Relaxed structures from a DFT study of these cases:
- C on O's site with added F near the interface of amorphous SiO2 on amorphous InGaZnO4 (model 2)
- C on O's site near the interface of amorphous SiO2 on amorphous InGaZnO4 (model 2)

They can include metastable forms and reference structures, such as a clean host or a free molecule. Learned potentials proposed many of the starting structures, and made any amorphous part.

A periodic cell (CGa20In20O149Si35Zn20, charge +2), relaxed in r2SCAN:
245
Lattice="11 0 0 0 11 0 0 0 26.7144" pbc="T T T"
O 1.291 6.952 0.03
In 10.964 9.032 0.008
O 6.96 1.401 0.148
In 8.354 5.744 0.077
O 3.521 9.04 0.139
Zn 8.954 1.076 0.196
Zn 10.649 3.383 0.559
O 7.202 3.923 0.569
O 6.692 6.887 0.717
O 6.776 9.449 0.889
Zn 5.859 0.121 0.973
O 9.714 10.487 0.965
Ga 2.511 10.494 1.065
Zn 2.741 7.585 1.245
O 9.776 7.712 1.191
Zn 2.304 2.554 1.659
O 3.945 6.201 1.713
Zn 10.995 6.254 1.663
O 4.18 0.025 1.783
O 9.49 2.333 1.777
O 1.439 9.113 1.775
O 0.937 4.106 1.923
O 1.556 0.833 2.075
O 9.123 5.298 2.062
In 8.52 9.123 2.194
Zn 10.496 0.678 2.418
In 7.902 3.434 2.598
In 5.741 6.608 2.567
O 1.35 6.721 3.002
O 3.357 3.268 3.064
In 2.83 5.251 3.227
O 6.559 1.998 3.327
O 7.455 7.63 3.395
Ga 4.499 10.197 3.437
O 8.903 10.726 3.497
O 6.806 5.065 3.643
Ga 1.535 8.49 3.593
O 3.467 8.684 3.685
O 6.296 10.149 3.731
In 0.103 3.559 3.755
Ga 8.604 6.035 3.75
Zn 4.767 2.346 3.976
Zn 1.872 0.712 4.102
Ga 7.32 0.619 4.326
O 0.173 1.591 4.252
O 3.772 0.576 4.442
O 9.216 4.071 4.381
O 4.454 6.213 4.42
O 0.868 9.93 4.574
O 9.828 6.962 4.7
Zn 6.872 8.643 5.049
Zn 10.056 0.032 5.099
O 1.522 4.584 5.132
Ga 5.789 5.125 5.312
Ga 3.708 7.677 5.432
O 8.581 1.273 5.553
O 4.604 3.616 5.618
O 1.782 7.733 5.563
O 4.997 8.979 5.945
Ga 2.806 3.573 6.116
In 0.194 6.364 6.064
O 8.22 9.542 6.133
O 6.093 0.925 6.151
O 6.677 6.677 6.157
In 9.016 3.139 6.331
O 2.474 1.761 6.418
O 7.08 4.175 6.411
Ga 1.061 9.388 6.431
In 4.221 0.066 6.467
O 10.95 10.861 6.882
O 3.987 6.638 7.024
O 9.653 5.151 7.126
Zn 7.741 0.253 7.181
Zn 6.071 2.634 7.16
Ga 7.85 5.708 7.272
O 2.624 9.881 7.279
Ga 0.934 1.296 7.39
O 10.821 2.759 7.377
Zn 5.596 7.73 7.444
O 10.841 8.267 7.502
Ga 9.02 8.779 7.559
O 2.646 4.111 7.916
O 7.939 2.089 8.021
Zn 0.497 4.335 8.047
O 1.112 6.124 8.195
O 8.24 7.283 8.318
Ga 3.02 5.993 8.399
O 4.415 0.582 8.559
Zn 3.29 2.458 8.837
O 8.266 9.965 8.822
O 5.349 3.074 8.917
O 1.621 1.391 9.112
O 7.426 5.044 9.132
O 5.383 8.643 9.056
In 3.544 9.668 9.141
Ga 0.636 7.722 9.276
O 2.588 7.688 9.61
Ga 8.496 2.308 9.696
Ga 5.757 4.626 9.803
O 4.264 5.734 9.814
Ga 8.72 6.235 9.821
Zn 9.745 10.316 10.04
O 9.866 1.201 10.092
O 0.444 9.419 10.144
O 9.563 3.978 10.271
In 5.236 1.298 10.374
Ga 0.504 1.989 10.418
O 10.347 6.9 10.351
In 6.937 8.89 10.368
O 3.631 2.593 10.827
C 10.731 3.816 10.767
O 3.484 10.598 11.007
O 7.283 2.093 11.071
O 7.847 7.04 11.225
Ga 3.714 7.117 11.165
O 6.039 10.604 11.321
O 8.626 9.662 11.609
In 1.567 10.224 11.711
O 5.727 4.581 11.759
Ga 3.804 4.018 11.88
O 5.346 7.874 11.876
O 0.915 1.222 12.028
Zn 10.978 4.979 12.277
O 3.096 5.717 12.27
O 2.776 8.362 12.327
In 9.629 7.982 12.351
In 7.511 0.319 12.557
Zn 7.071 3.351 12.652
In 6.668 6.387 12.843
In 4.414 9.718 12.755
O 10.87 6.555 13.156
O 0.372 9.227 13.322
O 8.17 4.734 13.446
Zn 1.516 7.396 13.383
O 6.131 1.934 13.485
O 3.004 3.446 13.451
O 10.527 3.594 13.736
O 8.976 0.812 13.798
In 1.194 2.189 13.793
O 2.466 10.716 13.761
O 8.156 7.55 13.892
O 5.693 10.568 14.147
In 3.373 5.217 14.425
O 5.277 6.3 14.458
Si 1.191 10.058 14.498
Si 9.247 4.161 14.596
Si 5.623 1.082 14.78
O 0.185 0.241 14.979
Si 9.543 0.084 15.1
O 2.157 6.683 15.194
O 9.016 9.563 15.214
O 4.164 1.543 15.299
O 8.348 3.08 15.394
Si 8.206 8.182 15.391
O 1.719 2.691 15.645
O 4.082 8.354 15.652
O 9.808 5.145 15.765
Si 5.339 7.329 15.758
O 6.641 8.243 15.834
O 1.541 9.133 15.768
O 6.62 1.253 16.049
Si 2.575 7.957 16.146
Si 3.208 2.51 16.158
O 3.949 4.062 16.201
O 9.179 0.826 16.476
Si 8.019 1.94 16.494
O 8.921 7.377 16.573
O 5.112 6.317 16.999
Si 9.413 5.944 17.126
Si 4.689 4.833 17.487
O 3.117 2.023 17.671
O 2.587 7.685 17.707
O 5.952 3.974 17.903
O 8.247 5.181 17.949
O 8.036 2.531 17.987
O 10.605 6.227 18.178
O 0.726 0.847 18.413
Si 7.441 3.916 18.549
O 3.632 4.91 18.672
Si 1.985 1.843 18.803
O 9.879 9.816 19.245
O 1.362 3.257 19.268
Si 2.599 7.997 19.303
Si 10.835 0.112 19.571
O 3.015 9.525 19.579
Si 10.867 6.6 19.747
O 1.146 7.578 19.84
O 2.876 1.17 19.976
O 3.668 7.084 20.08
O 7.395 3.89 20.153
Si 3.787 5.486 20.193
O 9.871 1.179 20.343
O 9.677 7.471 20.429
O 0.104 5.2 20.544
Si 9.274 9.032 20.582
Si 2.543 10.713 20.582
Si 1.231 4.038 20.682
O 0.944 10.608 20.656
O 5.243 5.209 20.752
O 7.677 9.081 20.92
O 2.632 4.775 21.057
Si 6.486 4.426 21.389
Si 9.341 0.624 21.782
O 0.953 2.9 21.799
O 9.79 10.017 21.821
O 7.72 0.557 21.886
O 3.168 10.649 22.038
Si 7.202 10.02 22.186
O 5.882 3.2 22.254
O 7.318 5.459 22.274
O 5.609 9.859 22.278
O 9.987 1.545 22.938
Si 4.407 10.61 23.042
Si 0.423 2.263 23.175
O 8.802 7.39 23.35
O 9.596 4.966 23.431
O 4.977 1.045 23.506
Si 8.242 5.872 23.523
Si 5.347 2.601 23.636
O 7.807 9.721 23.673
O 1.341 1.186 23.996
O 3.958 3.3 24.179
O 0.449 3.449 24.267
O 0.912 5.98 24.35
Si 8.843 8.665 24.345
O 3.85 9.85 24.347
Si 10.749 4.863 24.525
O 6.48 2.862 24.778
O 10.291 9.167 24.793
O 7.529 5.641 24.926
O 3.152 7.301 24.89
O 5.553 8.272 25.43
Si 3.977 8.62 25.363
Si 2.043 6.271 25.463
Si 1.165 1.199 25.615
Si 3.455 3.429 25.703
O 8.139 8.201 25.763
O 2.756 4.862 25.934
O 10.212 4.875 26.087
O 10.738 1.736 26.171
O 2.349 2.282 26.238
O 1.499 10.734 26.218
Si 6.353 2.872 26.394
Si 6.719 8.233 26.515
O 4.733 3.083 26.687

A periodic cell (CGa20In20O149Si35Zn20, charge +3, net moment 1 μB), relaxed in r2SCAN:
245
Lattice="11 0 0 0 11 0 0 0 26.7144" pbc="T T T"
In 8.443 5.813 0.07
O 3.539 8.998 0.142
Zn 9.034 1.136 0.175
O 7.017 1.463 0.162
Zn 10.774 3.497 0.549
O 7.27 3.961 0.539
O 6.731 6.904 0.729
Zn 5.871 0.158 0.867
O 6.757 9.466 0.876
O 9.725 10.505 0.929
Ga 2.555 10.457 1.047
Zn 2.669 7.509 1.191
O 9.738 7.758 1.211
Zn 2.417 2.497 1.65
O 3.953 6.186 1.672
O 4.225 0.036 1.751
O 1.444 9.132 1.788
O 9.641 2.401 1.859
O 1.084 4.039 1.958
O 1.603 0.809 2.102
O 9.116 5.311 2.074
In 8.486 9.178 2.17
Zn 10.738 6.537 2.274
Zn 10.582 0.63 2.354
In 7.917 3.434 2.535
In 5.725 6.63 2.542
O 3.483 3.227 3.038
O 1.484 6.782 2.964
In 2.825 5.173 3.126
O 6.631 2 3.336
O 7.469 7.636 3.413
Ga 4.581 10.232 3.404
O 8.983 10.746 3.49
In 0.023 3.456 3.632
O 6.778 5.059 3.617
Ga 1.643 8.548 3.591
O 3.551 8.723 3.699
Ga 8.513 5.991 3.775
O 6.373 10.168 3.756
Zn 4.85 2.34 4
Zn 1.945 0.713 4.093
Ga 7.423 0.634 4.302
O 3.844 0.578 4.446
O 0.265 1.585 4.371
O 9.186 4.049 4.357
O 4.449 6.214 4.398
O 10.045 6.801 4.388
O 0.933 9.937 4.608
O 1.548 4.558 5.041
Zn 10.118 0.047 5.095
Zn 6.913 8.671 5.064
Ga 5.77 5.142 5.286
Ga 3.747 7.677 5.414
O 8.62 1.279 5.591
O 4.621 3.622 5.632
O 1.811 7.726 5.574
In 0.285 6.211 5.936
O 5.025 8.989 5.973
Ga 2.803 3.574 6.053
O 6.722 6.741 6.087
O 6.117 0.951 6.221
O 8.266 9.548 6.184
In 9.043 3.191 6.319
O 2.558 1.76 6.442
O 7.086 4.22 6.376
In 4.262 0.048 6.469
Ga 1.097 9.372 6.451
O 10.976 10.865 6.904
O 9.631 5.236 7.012
O 4.074 6.627 7.014
Zn 6.102 2.69 7.122
Zn 7.771 0.312 7.198
Ga 0.916 1.37 7.236
Ga 7.859 5.782 7.197
O 10.902 2.879 7.255
O 2.654 9.874 7.3
Zn 5.651 7.749 7.434
O 10.873 8.347 7.625
Ga 9.059 8.851 7.642
O 2.666 4.087 7.878
O 1.189 6.149 8.026
O 8.009 2.175 8.07
Zn 0.574 4.279 8.323
Ga 3.04 5.937 8.299
O 8.315 7.319 8.358
O 4.425 0.551 8.602
Zn 3.342 2.414 8.729
O 5.339 3.061 8.89
O 8.244 10.031 8.888
O 1.61 1.468 9.006
O 7.116 5.242 8.987
O 5.382 8.589 9.08
In 3.575 9.645 9.146
Ga 0.645 7.59 9.211
O 2.495 7.754 9.695
Ga 8.542 2.433 9.751
Ga 5.604 4.64 9.772
O 4.099 5.711 9.839
Ga 8.512 6.132 9.794
O 10.439 6.084 10.01
O 9.918 1.294 10.16
O 9.289 4.217 10.182
C 10.591 4.7 10.186
Zn 9.613 10.381 10.198
In 5.306 1.365 10.325
Ga 0.648 1.707 10.445
In 6.882 8.917 10.414
O 10.979 8.932 10.524
O 3.608 2.566 10.787
O 3.267 10.481 11.019
O 7.296 2.075 11.085
Ga 3.65 7.083 11.204
O 7.959 7.078 11.244
O 5.894 10.629 11.347
O 5.699 4.577 11.723
O 8.479 9.714 11.716
In 1.456 9.911 11.771
Ga 3.749 3.97 11.879
O 5.327 7.847 11.865
O 0.9 1.072 12.077
Zn 10.833 4.694 12.266
O 3.084 5.666 12.324
In 9.597 8.073 12.445
O 2.751 8.262 12.459
Zn 7.041 3.347 12.635
In 7.367 0.321 12.655
In 6.664 6.373 12.826
O 10.865 6.489 12.755
In 4.33 9.726 12.769
O 2.958 3.377 13.444
O 8.182 4.688 13.431
Zn 1.448 7.201 13.436
O 6.065 1.977 13.521
O 0.323 9.098 13.46
O 10.514 3.5 13.725
O 8.93 0.791 13.811
In 1.243 2.051 13.847
O 2.39 10.66 13.809
O 8.15 7.493 13.917
O 5.645 10.597 14.145
O 5.28 6.239 14.448
In 3.376 5.141 14.455
Si 9.234 4.114 14.604
Si 1.149 9.988 14.592
Si 5.562 1.105 14.812
O 0.136 0.19 15.011
Si 9.484 0.061 15.116
O 2.113 6.601 15.227
O 8.962 9.535 15.195
O 4.091 1.517 15.319
O 8.35 3.051 15.426
Si 8.172 8.148 15.412
O 4.045 8.278 15.618
O 1.685 2.684 15.679
O 9.819 5.141 15.721
Si 5.317 7.276 15.747
O 6.605 8.213 15.823
O 1.518 9.073 15.853
O 6.566 1.272 16.069
Si 3.167 2.488 16.218
O 3.928 4.024 16.236
Si 2.559 7.883 16.177
O 9.114 0.776 16.499
Si 7.982 1.92 16.53
O 8.912 7.352 16.576
O 5.107 6.272 16.992
Si 9.41 5.911 17.113
Si 4.673 4.808 17.525
O 3.096 1.98 17.714
O 2.629 7.62 17.733
O 5.929 3.943 17.945
O 8.226 5.135 17.884
O 8.009 2.503 18.019
O 10.588 6.185 18.174
O 0.706 0.815 18.434
Si 7.43 3.904 18.567
O 3.604 4.912 18.692
Si 1.957 1.809 18.849
O 1.349 3.239 19.275
Si 2.586 7.974 19.327
O 9.844 9.793 19.256
Si 10.814 0.074 19.593
O 3.004 9.503 19.585
Si 10.846 6.58 19.747
O 1.111 7.577 19.811
O 2.844 1.14 20.022
O 3.625 7.064 20.141
O 7.431 3.937 20.165
Si 3.772 5.468 20.226
O 9.87 1.154 20.365
O 9.646 7.442 20.42
O 0.108 5.189 20.546
Si 9.243 9.005 20.595
Si 2.52 10.672 20.611
Si 1.221 4.016 20.695
O 5.248 5.207 20.731
O 0.922 10.549 20.664
O 7.648 9.064 20.934
O 2.631 4.729 21.082
Si 6.499 4.459 21.396
Si 9.336 0.599 21.804
O 0.928 2.868 21.791
O 9.768 9.986 21.833
O 7.714 0.549 21.891
O 3.131 10.596 22.072
O 5.904 3.222 22.243
Si 7.18 10.019 22.194
O 7.298 5.508 22.288
O 5.586 9.881 22.281
O 9.992 1.505 22.966
Si 4.391 10.633 23.054
Si 0.419 2.248 23.184
O 9.594 4.978 23.399
O 8.824 7.413 23.356
O 4.936 1.093 23.465
Si 8.252 5.898 23.526
Si 5.349 2.633 23.621
O 7.777 9.724 23.685
O 1.363 1.2 24.011
O 3.985 3.369 24.173
O 0.443 3.454 24.248
O 0.932 5.985 24.251
Si 8.846 8.694 24.343
O 3.895 9.916 24.406
Si 10.764 4.882 24.479
O 6.499 2.861 24.757
O 3.198 7.331 24.779
O 10.283 9.226 24.786
O 7.56 5.667 24.94
Si 3.999 8.625 25.35
Si 2.047 6.346 25.361
O 5.573 8.262 25.418
Si 1.217 1.236 25.631
Si 3.481 3.512 25.695
O 8.162 8.218 25.773
O 2.744 4.936 25.904
O 10.247 4.907 26.044
O 10.805 1.797 26.214
O 2.407 2.326 26.237
O 1.537 10.768 26.232
Si 6.391 2.927 26.37
Si 6.73 8.235 26.507
O 1.293 7.119 26.575
O 4.775 3.174 26.672
In 10.995 8.998 26.692

A periodic cell (CGa20In20O149Si35Zn20, charge +3, net moment 1 μB), relaxed in r2SCAN:
245
Lattice="11 0 0 0 11 0 0 0 26.7144" pbc="T T T"
O 7.007 1.45 0.072
In 8.444 5.847 0.076
O 3.498 9.032 0.15
O 7.281 3.951 0.509
Zn 10.747 3.507 0.59
O 6.735 6.943 0.737
O 9.64 10.481 0.788
Zn 5.837 0.199 0.875
O 6.729 9.504 0.854
Ga 2.517 10.491 1.073
Zn 2.661 7.54 1.227
O 9.73 7.743 1.168
O 4.173 0.111 1.743
Zn 2.42 2.526 1.685
O 3.954 6.207 1.658
O 1.38 9.189 1.793
O 9.716 2.445 1.988
O 1.086 4.076 1.974
Zn 10.532 0.599 2.138
O 9.1 5.331 2.066
In 8.47 9.157 2.122
O 1.506 0.872 2.155
Zn 10.754 6.555 2.265
In 7.924 3.484 2.521
In 5.716 6.657 2.546
O 3.549 3.271 2.992
O 1.504 6.838 2.952
In 2.838 5.199 3.136
O 6.602 2.018 3.187
O 7.47 7.673 3.411
Ga 4.555 10.313 3.412
O 9.054 10.762 3.389
In 0.008 3.437 3.623
O 6.782 5.095 3.629
Ga 1.623 8.623 3.606
O 3.539 8.796 3.655
O 6.372 10.223 3.681
Ga 8.52 6.014 3.785
Zn 4.866 2.377 4.042
Ga 7.482 0.672 4.08
Zn 1.879 0.804 4.139
O 10.066 6.865 4.306
O 3.786 0.643 4.441
O 9.186 4.108 4.366
O 4.465 6.293 4.382
O 0.882 10.035 4.601
O 0.372 1.813 4.778
Zn 10.161 0.191 5.047
O 1.612 4.627 5.027
Zn 6.875 8.718 5.031
Ga 5.774 5.209 5.3
O 8.57 1.34 5.427
Ga 3.745 7.757 5.399
O 1.81 7.858 5.503
O 4.638 3.699 5.608
In 0.379 6.29 5.794
O 5.036 9.069 5.934
O 5.997 1.075 6.14
Ga 2.833 3.683 6.128
O 6.731 6.762 6.096
O 8.197 9.596 6.189
In 9.029 3.199 6.3
O 7.094 4.248 6.427
In 4.182 0.143 6.481
Ga 1.033 9.489 6.474
O 2.574 1.873 6.55
O 10.95 0.002 6.902
O 9.643 5.342 6.893
Zn 7.637 0.325 6.967
O 4.077 6.715 6.981
Zn 6.033 2.739 7.143
Ga 7.863 5.802 7.231
Ga 0.863 1.542 7.273
O 2.643 9.876 7.277
Zn 5.65 7.822 7.413
O 10.745 2.991 7.552
O 10.83 8.448 7.633
Ga 9.008 8.908 7.651
O 1.249 6.238 7.823
O 2.825 4.179 7.92
O 7.952 2.035 7.959
Zn 0.053 4.735 8.243
Ga 3.089 6.002 8.314
O 8.222 7.367 8.341
O 4.417 0.541 8.597
Zn 3.283 2.477 8.771
O 1.586 1.466 9.04
O 5.43 3.044 8.967
O 8.198 9.986 8.97
O 7.464 5.077 9.099
O 5.362 8.581 9.098
In 3.554 9.63 9.118
Ga 0.622 7.537 9.172
O 2.539 7.635 9.626
Ga 8.403 1.93 9.655
O 10.532 6.046 9.743
Ga 5.804 4.633 9.776
O 4.325 5.756 9.794
Ga 8.729 6.259 9.767
O 9.907 1.036 10.079
Zn 9.682 10.173 10.195
In 5.212 1.286 10.364
Ga 0.529 1.826 10.416
In 6.898 8.874 10.42
O 9.341 3.65 10.537
O 0.078 8.873 10.556
O 3.603 2.57 10.801
C 10.479 3.619 10.923
O 3.323 10.508 10.991
O 7.26 1.907 11.093
Ga 3.768 7.07 11.14
O 8.072 7.041 11.268
O 5.904 10.565 11.376
O 5.811 4.539 11.74
In 1.487 9.999 11.742
O 8.498 9.66 11.767
Ga 3.837 3.986 11.853
O 5.43 7.805 11.871
O 0.872 1.069 12.028
O 3.186 5.683 12.293
O 2.836 8.295 12.37
In 9.653 8.084 12.501
Zn 7.101 3.265 12.627
Zn 10.706 4.767 12.582
In 7.384 0.249 12.682
O 10.984 6.534 12.691
In 4.388 9.698 12.741
In 6.745 6.321 12.82
O 3.049 3.379 13.42
Zn 1.585 7.227 13.357
O 0.404 9.09 13.442
O 8.285 4.572 13.462
O 6.121 1.939 13.572
In 1.382 1.974 13.793
O 2.393 10.725 13.804
O 8.911 0.741 13.88
O 10.552 3.386 13.881
O 8.242 7.381 13.958
O 5.653 10.554 14.163
In 3.441 5.128 14.437
O 5.349 6.205 14.446
Si 1.18 9.992 14.591
Si 9.25 3.987 14.713
Si 5.589 1.057 14.84
O 0.146 0.151 15.05
Si 9.506 0.001 15.158
O 2.164 6.595 15.18
O 9.044 9.448 15.203
O 4.121 1.494 15.335
Si 8.227 8.077 15.436
O 8.321 2.977 15.534
O 1.735 2.668 15.63
O 4.102 8.243 15.612
Si 5.376 7.245 15.74
O 9.824 5.066 15.786
O 6.654 8.196 15.803
O 1.594 9.072 15.832
O 6.561 1.17 16.128
Si 3.198 2.483 16.212
O 3.97 4.013 16.231
Si 2.608 7.862 16.153
O 9.11 0.677 16.558
Si 7.969 1.811 16.608
O 8.902 7.279 16.637
O 5.177 6.246 16.992
Si 9.42 5.845 17.17
Si 4.712 4.789 17.524
O 3.098 2.005 17.718
O 2.652 7.596 17.712
O 5.946 3.9 17.967
O 8.265 5.042 17.953
O 7.984 2.396 18.098
O 10.606 6.148 18.213
O 0.706 0.835 18.425
Si 7.436 3.823 18.611
O 3.628 4.918 18.676
Si 1.958 1.825 18.846
O 9.835 9.808 19.247
O 1.35 3.253 19.288
Si 2.599 7.977 19.299
Si 10.817 0.083 19.577
O 3.017 9.51 19.551
Si 10.868 6.589 19.769
O 1.121 7.6 19.791
O 2.841 1.145 20.017
O 3.628 7.072 20.13
O 7.426 3.87 20.21
Si 3.796 5.478 20.206
O 9.887 1.171 20.36
O 9.664 7.458 20.43
O 0.149 5.217 20.595
Si 9.247 9.019 20.59
O 0.926 10.538 20.637
Si 2.523 10.668 20.586
Si 1.251 4.029 20.71
O 5.285 5.243 20.694
O 7.651 9.076 20.931
O 2.676 4.722 21.077
Si 6.48 4.445 21.4
Si 9.336 0.616 21.79
O 0.954 2.881 21.809
O 9.77 10.006 21.826
O 7.713 0.568 21.87
O 3.127 10.582 22.052
O 5.809 3.233 22.223
Si 7.177 10.039 22.181
O 7.284 5.471 22.312
O 5.585 9.894 22.283
O 9.985 1.525 22.958
Si 4.375 10.633 23.047
Si 0.415 2.26 23.186
O 8.779 7.421 23.338
O 9.588 4.993 23.419
O 4.907 1.095 23.468
Si 8.236 5.899 23.535
Si 5.293 2.642 23.612
O 7.782 9.759 23.674
O 1.338 1.204 24.029
O 3.927 3.359 24.18
O 0.43 3.455 24.263
O 0.922 5.99 24.275
Si 8.829 8.701 24.324
O 3.866 9.923 24.4
Si 10.755 4.886 24.5
O 6.465 2.901 24.721
O 3.175 7.346 24.794
O 10.28 9.208 24.752
O 7.553 5.687 24.956
Si 2.039 6.351 25.383
O 5.539 8.275 25.423
Si 3.967 8.645 25.362
Si 1.18 1.263 25.645
Si 3.456 3.515 25.71
O 8.136 8.252 25.757
O 2.739 4.946 25.924
O 10.239 4.904 26.062
O 10.744 1.803 26.22
O 2.361 2.348 26.262
Si 6.382 2.941 26.337
O 1.494 10.804 26.265
Si 6.707 8.262 26.497
Zn 8.955 1.041 26.637
O 1.288 7.129 26.597
O 4.766 3.162 26.659
In 10.996 8.972 26.653

A periodic cell (CGa20In20O149Si35Zn20, charge +3, net moment 1 μB), relaxed in r2SCAN:
245
Lattice="11 0 0 0 11 0 0 0 26.7144" pbc="T T T"
In 8.434 5.848 0.08
O 3.521 9.015 0.134
Zn 9.009 1.155 0.168
O 6.993 1.496 0.157
Zn 10.751 3.513 0.55
O 7.236 3.998 0.544
O 6.707 6.929 0.731
Zn 5.847 0.184 0.848
O 6.729 9.491 0.854
O 9.705 10.52 0.914
Ga 2.532 10.481 1.038
Zn 2.651 7.528 1.18
O 9.704 7.763 1.189
O 4.2 0.068 1.732
Zn 2.385 2.518 1.672
O 3.913 6.188 1.673
O 9.607 2.424 1.845
O 1.428 9.147 1.774
O 1.058 4.069 1.966
O 1.584 0.823 2.103
O 9.09 5.329 2.09
In 8.454 9.189 2.144
Zn 10.564 0.657 2.343
Zn 10.704 6.573 2.284
In 7.891 3.455 2.525
In 5.688 6.627 2.536
O 1.446 6.808 2.983
O 3.409 3.236 3.111
In 2.785 5.199 3.138
O 6.598 2.014 3.302
O 7.42 7.643 3.401
Ga 4.551 10.253 3.379
O 8.966 10.746 3.461
In 10.993 3.512 3.644
O 6.745 5.059 3.628
Ga 1.644 8.585 3.575
O 3.548 8.728 3.677
O 6.345 10.18 3.711
Ga 8.466 6.009 3.781
Zn 4.832 2.347 4.007
Zn 1.916 0.781 4.117
Ga 7.406 0.637 4.234
O 0.206 1.617 4.323
O 3.818 0.587 4.435
O 9.152 4.078 4.379
O 4.421 6.208 4.403
O 9.984 6.858 4.371
O 0.921 9.969 4.593
Zn 6.855 8.674 5.029
Zn 10.106 0.072 5.072
O 1.479 4.597 5.1
Ga 5.756 5.144 5.307
Ga 3.74 7.676 5.417
O 8.583 1.275 5.535
O 4.618 3.622 5.648
O 1.819 7.763 5.563
In 0.236 6.373 5.928
Ga 2.793 3.595 6.039
O 5.019 8.989 5.956
O 6.705 6.688 6.106
O 8.222 9.545 6.119
O 6.068 0.959 6.176
In 9.001 3.158 6.303
O 2.46 1.785 6.379
O 7.077 4.195 6.43
Ga 1.078 9.414 6.43
In 4.225 0.06 6.457
O 10.947 10.881 6.895
O 9.673 5.254 7.026
O 4.05 6.645 7.027
Zn 7.708 0.257 7.105
Zn 6.04 2.66 7.153
Ga 7.86 5.734 7.243
Ga 0.905 1.358 7.324
O 2.634 9.893 7.291
O 10.772 2.808 7.405
Zn 5.643 7.758 7.435
O 10.84 8.275 7.462
Ga 9.042 8.835 7.555
O 2.663 4.128 7.859
Zn 0.528 4.396 7.94
O 7.941 2.078 7.995
O 1.163 6.158 8.176
O 8.181 7.352 8.28
Ga 3.06 5.987 8.377
O 4.389 0.603 8.574
Zn 3.329 2.498 8.774
O 8.297 10.013 8.834
O 5.397 3.068 8.954
O 1.616 1.487 9.051
O 7.484 5.066 9.13
O 5.4 8.662 9.057
In 3.554 9.674 9.144
Ga 0.661 7.727 9.231
O 2.621 7.702 9.633
Ga 8.393 2.123 9.685
Ga 5.808 4.633 9.802
O 4.274 5.703 9.828
Ga 8.701 6.344 9.768
O 9.88 1.222 10.135
O 0.491 9.438 10.109
Zn 9.782 10.308 10.057
O 10.34 6.936 10.288
In 5.158 1.279 10.419
Ga 0.556 1.908 10.421
O 9.626 3.992 10.357
In 6.961 8.915 10.351
O 3.579 2.627 10.791
C 10.7 3.81 10.86
O 3.492 10.616 11.031
O 7.262 2.042 11.104
Ga 3.727 7.117 11.159
O 7.852 7.054 11.225
O 6.041 10.59 11.339
O 8.649 9.66 11.615
In 1.581 10.165 11.737
Ga 3.797 4.058 11.834
O 5.76 4.57 11.76
O 5.36 7.853 11.868
O 0.914 1.182 12.023
O 3.111 5.742 12.294
In 9.648 7.954 12.336
O 2.805 8.389 12.363
In 7.497 0.281 12.606
Zn 10.899 4.767 12.646
Zn 7.056 3.317 12.694
In 4.47 9.68 12.737
In 6.672 6.362 12.833
O 10.956 6.519 13.013
O 0.36 9.177 13.317
O 3.01 3.425 13.394
Zn 1.592 7.326 13.387
O 6.118 1.905 13.525
O 8.243 4.616 13.489
In 1.384 1.984 13.84
O 2.344 10.803 13.81
O 8.918 0.762 13.886
O 10.522 3.373 13.858
O 8.201 7.459 13.875
O 5.67 10.541 14.166
O 5.293 6.233 14.448
In 3.398 5.132 14.46
Si 1.121 10.011 14.528
Si 9.234 4.008 14.7
Si 5.593 1.05 14.814
O 0.123 0.168 15.065
Si 9.488 0.012 15.174
O 2.169 6.609 15.2
O 9.028 9.467 15.22
O 4.123 1.516 15.3
Si 8.214 8.09 15.381
O 8.303 2.994 15.519
O 1.762 2.738 15.645
O 4.083 8.292 15.619
Si 5.347 7.279 15.74
O 1.542 9.054 15.74
O 9.85 5.042 15.791
O 6.643 8.204 15.769
O 6.548 1.194 16.112
Si 2.586 7.896 16.146
Si 3.225 2.497 16.215
O 4.003 4.022 16.233
O 9.089 0.703 16.564
Si 7.951 1.839 16.603
O 8.882 7.255 16.561
O 5.15 6.287 16.996
Si 9.435 5.857 17.148
Si 4.717 4.82 17.526
O 3.116 1.989 17.709
O 2.611 7.671 17.709
O 5.963 3.957 17.974
O 8.301 5.059 17.967
O 7.968 2.421 18.093
O 10.614 6.215 18.183
O 0.715 0.845 18.425
Si 7.449 3.855 18.619
O 3.621 4.929 18.668
Si 1.969 1.834 18.84
O 9.85 9.819 19.247
O 1.362 3.265 19.269
Si 2.596 8.004 19.308
Si 10.819 0.102 19.58
O 3.012 9.533 19.576
Si 10.863 6.608 19.755
O 1.133 7.598 19.822
O 2.849 1.167 20.02
O 3.652 7.092 20.097
O 7.429 3.897 20.218
Si 3.785 5.495 20.198
O 9.876 1.183 20.354
O 9.662 7.473 20.424
O 0.116 5.213 20.554
Si 9.25 9.034 20.588
Si 2.523 10.697 20.603
Si 1.235 4.044 20.689
O 5.261 5.229 20.707
O 0.925 10.575 20.653
O 7.653 9.092 20.924
O 2.644 4.767 21.062
Si 6.479 4.463 21.41
Si 9.339 0.629 21.792
O 0.95 2.899 21.793
O 9.771 10.017 21.827
O 7.717 0.579 21.881
O 3.126 10.62 22.067
Si 7.179 10.049 22.18
O 5.844 3.243 22.251
O 7.266 5.514 22.309
O 5.584 9.917 22.268
O 9.996 1.538 22.951
Si 4.385 10.652 23.05
Si 0.423 2.277 23.177
O 9.567 4.989 23.406
O 8.798 7.426 23.352
O 4.92 1.107 23.488
Si 8.228 5.912 23.535
Si 5.31 2.654 23.634
O 7.769 9.748 23.673
O 1.358 1.228 24.013
O 3.942 3.379 24.187
O 0.433 3.477 24.249
O 0.901 6.01 24.25
Si 8.827 8.71 24.334
O 3.883 9.924 24.395
Si 10.741 4.899 24.482
O 6.463 2.902 24.763
O 3.169 7.346 24.774
O 10.267 9.233 24.775
O 7.545 5.691 24.955
Si 3.977 8.636 25.341
Si 2.017 6.366 25.359
O 5.548 8.26 25.406
Si 1.196 1.259 25.631
Si 3.447 3.534 25.709
O 8.138 8.243 25.766
O 2.711 4.958 25.911
O 10.229 4.924 26.048
O 10.781 1.816 26.21
O 1.514 10.788 26.224
O 2.377 2.349 26.255
Si 6.362 2.962 26.375
Si 6.703 8.25 26.495
O 1.267 7.142 26.575
O 4.745 3.202 26.686
In 10.975 9.017 26.68
